Relaxed structures: PdSn2 with Sb on 8 of 16 Sn sites

The cell and atoms relaxed within their starting symmetry. The learned potential PET-MAD chose the sites of any additives.

The crystal (Pd8Sb8Sn8), relaxed in r2SCAN:
{"group": "I4_122", "cell": {"a": 6.599, "c": 24.92}, "sites": [["Pd", "8c", 0, 0, 0.1918], ["Pd", "8c", 0, 0, 0.3098], ["Sb", "8d", 0.1584, 0.1584, 0.5], ["Sb", "8f", 0.2406, 0.75, 0.125], ["Sn", "8e", 0.1597, 0.6597, 0.25], ["Sn", "8f", 0.246, 0.25, 0.625]]}
